Relaxed structures: R-3m KYS2(10-14) on Fm-3m ThO2(110)

2 cells of KYS2(10-14) on 3 of ThO2(110), with [1-210] along [1-10]; the film is strained by −1.8% and −2.9% in the plane and +1.1% along its normal. The learned potential PET-MAD placed the film on the substrate, for up to three pairs of terminations. DFT then relaxed up to 6 Å on each side of the interface, with the rest of the substrate held and the rest of the film rigid, and the same atoms of each slab alone.

The interface (14 K, 60 O, 28 S, 30 Th and 14 Y atoms), relaxed in r2SCAN+rVV10:
146
Lattice="3.9524 0 0 0 16.7688 0 0 0 51.84" pbc="T T F"
O 0 1.472 6.747
O 0 4.104 6.75
O 0 7.061 6.747
O 0 9.694 6.75
O 0 12.651 6.747
O 0 15.283 6.75
Th 1.982 2.789 6.853
Th 1.982 8.378 6.853
Th 1.982 13.968 6.853
Th 0.002 5.585 8.524
Th 0.002 11.175 8.524
Th 0.002 16.765 8.524
O 1.979 1.411 8.648
O 1.977 4.168 8.649
O 1.979 7 8.648
O 1.977 9.758 8.649
O 1.979 12.59 8.648
O 1.977 15.347 8.649
O 3.951 1.395 10.623
Th 1.978 2.793 10.642
O 3.952 4.188 10.621
O 3.951 6.985 10.623
Th 1.978 8.383 10.642
O 3.952 9.777 10.621
O 3.951 12.574 10.623
Th 1.978 13.973 10.642
O 3.952 15.367 10.621
Th 0 0 12.592
O 1.976 1.397 12.592
O 1.976 4.192 12.592
Th 0 5.59 12.592
O 1.976 6.987 12.592
O 1.976 9.782 12.592
Th 0 11.179 12.592
O 1.976 12.577 12.592
O 1.976 15.371 12.592
O 0 1.397 14.569
Th 1.976 2.795 14.569
O 0 4.192 14.569
O 0 6.987 14.569
Th 1.976 8.384 14.569
O 0 9.782 14.569
O 0 12.577 14.569
Th 1.976 13.974 14.569
O 0 15.371 14.569
Th 0 0 16.545
O 1.976 1.397 16.545
O 1.976 4.192 16.545
Th 0 5.59 16.545
O 1.976 6.987 16.545
O 1.976 9.782 16.545
Th 0 11.179 16.545
O 1.976 12.577 16.545
O 1.976 15.371 16.545
O 0 1.397 18.521
Th 1.976 2.795 18.521
O 0 4.192 18.521
O 0 6.987 18.521
Th 1.976 8.384 18.521
O 0 9.782 18.521
O 0 12.577 18.521
Th 1.976 13.974 18.521
O 0 15.371 18.521
O 1.976 15.39 20.45
Th 0 0.018 20.467
O 1.976 1.413 20.524
O 1.976 4.186 20.527
Th 0 5.584 20.487
O 1.976 6.991 20.508
O 1.976 9.77 20.513
Th 0 11.165 20.465
O 1.976 12.551 20.453
O 0 6.988 22.448
O 0 12.569 22.398
Th 1.976 13.963 22.437
O 0 15.348 22.366
O 0 1.413 22.548
O 0 4.203 22.483
O 0 9.782 22.541
Th 1.976 2.833 22.605
Th 1.976 8.355 22.55
Th 0 5.626 24.343
O 1.976 6.897 24.276
Th 0 11.258 24.319
O 1.976 12.522 24.317
O 1.976 15.384 24.268
Th 0 16.65 24.294
O 1.976 4.281 24.388
O 1.976 1.285 24.742
O 1.976 9.848 24.713
K 1.977 13.881 26.759
S 0 7.575 26.856
Y 1.976 9.365 26.905
Y 1.976 1.473 26.999
S 0 16.326 27.079
S 0 11.36 27.188
S 0 3.283 27.258
K 1.976 5.447 27.398
S 1.977 1.264 29.824
S 1.977 9.577 29.759
Y 0.001 11.424 30.01
Y 0.001 3.072 30.071
K 0.001 7.285 30.093
K 0.001 15.66 30.061
S 1.977 13.288 30.195
S 1.977 4.949 30.307
S 0.001 3.017 32.805
S 0.001 11.401 32.805
K 1.977 0.686 33.007
Y 1.976 4.878 33.007
K 1.977 9.071 33.007
Y 1.976 13.263 33.007
S 3.952 6.741 33.212
S 3.952 15.126 33.212
S 1.977 4.841 35.776
S 1.977 13.226 35.776
K 0.001 2.511 35.978
Y 0 6.703 35.977
K 0.001 10.895 35.978
Y 0 15.087 35.977
S 1.976 0.181 36.183
S 1.976 8.566 36.183
S 0.001 6.666 38.746
S 0.001 15.05 38.746
Y 1.976 0.143 38.948
K 1.977 4.335 38.948
Y 1.976 8.527 38.948
K 1.977 12.72 38.948
S 3.952 2.006 39.153
S 3.952 10.39 39.153
S 1.978 0.113 41.729
S 1.978 8.497 41.729
Y 0 1.945 41.928
K 0.003 6.199 41.938
Y 0 10.33 41.928
K 0.003 14.583 41.938
S 1.976 3.847 42.02
S 1.976 12.231 42.02
S 0.003 2.032 44.687
Y 1.976 3.936 44.672
S 0.003 10.416 44.687
Y 1.976 12.321 44.672
S 0.002 5.663 45.083
K 1.982 8.045 45.101
S 0.002 14.048 45.083
K 1.982 16.429 45.101

The strained slab of R-3m KYS2(10-14) alone (14 K, 28 S and 14 Y atoms), relaxed in r2SCAN+rVV10:
56
Lattice="3.9524 0 0 0 16.7688 0 0 0 32" pbc="T T F"
K 1.982 5.367 6.878
S 0.004 7.755 6.886
K 1.981 13.75 6.874
S 0.005 16.14 6.884
Y 1.981 1.102 7.309
S 0.005 2.999 7.291
Y 1.98 9.486 7.309
S 0.004 11.383 7.29
S 1.98 1.178 9.953
S 1.979 9.563 9.953
K 0.005 15.595 10.048
Y 0.003 3.077 10.057
K 0.003 7.21 10.05
Y 0.003 11.461 10.057
S 1.979 4.909 10.248
S 1.979 13.293 10.248
S 0.002 3.011 12.829
S 0.002 11.396 12.829
K 1.978 0.681 13.031
Y 1.978 4.873 13.031
K 1.978 9.065 13.031
Y 1.978 13.257 13.031
S 0.001 6.736 13.236
S 0.001 15.12 13.236
S 1.978 4.836 15.8
S 1.978 13.22 15.8
K 0.002 2.505 16.002
Y 0.001 6.697 16.002
K 0.002 10.89 16.002
Y 0.001 15.082 16.002
S 1.977 0.176 16.206
S 1.977 8.56 16.206
S 0.002 6.661 18.77
S 0.002 15.045 18.77
Y 1.978 0.138 18.972
K 1.978 4.33 18.972
Y 1.978 8.522 18.972
K 1.978 12.714 18.972
S 0.001 2.001 19.177
S 0.001 10.385 19.177
S 1.979 0.107 21.753
S 1.979 8.491 21.753
Y 0.001 1.94 21.952
S 1.977 3.841 22.044
K 0.004 6.193 21.962
Y 0.001 10.325 21.952
S 1.977 12.226 22.044
K 0.004 14.578 21.962
S 0.004 2.027 24.711
Y 1.977 3.931 24.695
S 0.004 10.411 24.711
Y 1.977 12.315 24.695
S 0.003 5.658 25.107
K 1.983 8.04 25.125
S 0.003 14.042 25.107
K 1.983 16.424 25.125
